Relaxed crystal structures

ZnMnTe2 (P-4m2), relaxed in r2SCAN+rVV10:
{"group": "P-4m2", "cell": {"a": 4.34, "c": 6.246}, "sites": [["Zn", "1a", 0, 0, 0], ["Mn", "1c", 0.5, 0.5, 0.5], ["Te", "2g", 0, 0.5, 0.2419]]}

GdSbTe3 (Pnma), relaxed in r2SCAN+rVV10:
{"group": "Pnma", "cell": {"a": 12.246, "b": 4.38, "c": 12.047}, "sites": [["Gd", "4c", 0.484, 0.25, 0.1673], ["Sb", "4c", 0.6611, 0.75, 0.4522], ["Te", "4c", 0.622, 0.75, 0.064], ["Te", "4c", 0.7172, 0.25, 0.298], ["Te", "4c", 0.445, 0.75, 0.3637]]}

Gd4Te7 (P-4m2), relaxed in r2SCAN+rVV10:
{"group": "P-4m2", "cell": {"a": 4.366, "c": 17.653}, "sites": [["Gd", "2g", 0, 0.5, 0.1392], ["Gd", "2g", 0, 0.5, 0.6288], ["Te", "1a", 0, 0, 0], ["Te", "1b", 0.5, 0.5, 0], ["Te", "1c", 0.5, 0.5, 0.5], ["Te", "2g", 0, 0.5, 0.3211], ["Te", "2g", 0, 0.5, 0.8109]]}

Gd4Te7 (P2), relaxed in r2SCAN+rVV10:
{"group": "P2", "cell": {"a": 4.291, "b": 9.02, "c": 8.608, "beta": 91.28}, "sites": [["Gd", "1a", 0, 0, 0], ["Gd", "1b", 0, 0.0204, 0.5], ["Gd", "2e", 0.4703, 0.4742, 0.2475], ["Te", "1a", 0, 0.3659, 0], ["Te", "1b", 0, 0.3739, 0.5], ["Te", "1c", 0.5, 0.7447, 0], ["Te", "2e", 0.0886, 0.7372, 0.7034], ["Te", "2e", 0.4933, 0.1119, 0.2512]]}

CaGd2Te4 (P2/m), relaxed in r2SCAN+rVV10:
{"group": "P2/m", "cell": {"a": 7.562, "b": 4.417, "c": 7.663, "beta": 108.24}, "sites": [["Ca", "1a", 0, 0, 0], ["Gd", "1f", 0, 0.5, 0.5], ["Gd", "1g", 0.5, 0, 0.5], ["Te", "2m", 0.2475, 0, 0.7423], ["Te", "2n", 0.2588, 0.5, 0.2505]]}

GdSnTe (P4/nmm), relaxed in r2SCAN+rVV10:
{"group": "P4/nmm", "origin": 2, "cell": {"a": 4.221, "c": 9.545}, "sites": [["Gd", "2c", 0.25, 0.25, 0.2802], ["Sn", "2a", 0.75, 0.25, 0], ["Te", "2c", 0.25, 0.25, 0.6235]]}

CaGd2Te4 (C2/m), relaxed in r2SCAN+rVV10:
{"group": "I2/m", "cell": {"a": 7.627, "b": 4.415, "c": 15.384, "beta": 108.85}, "sites": [["Ca", "2a", 0, 0, 0], ["Gd", "4i", 0.5062, 0, 0.2494], ["Te", "4i", 0.2488, 0, 0.3728], ["Te", "4i", 0.7559, 0, 0.1288]]}
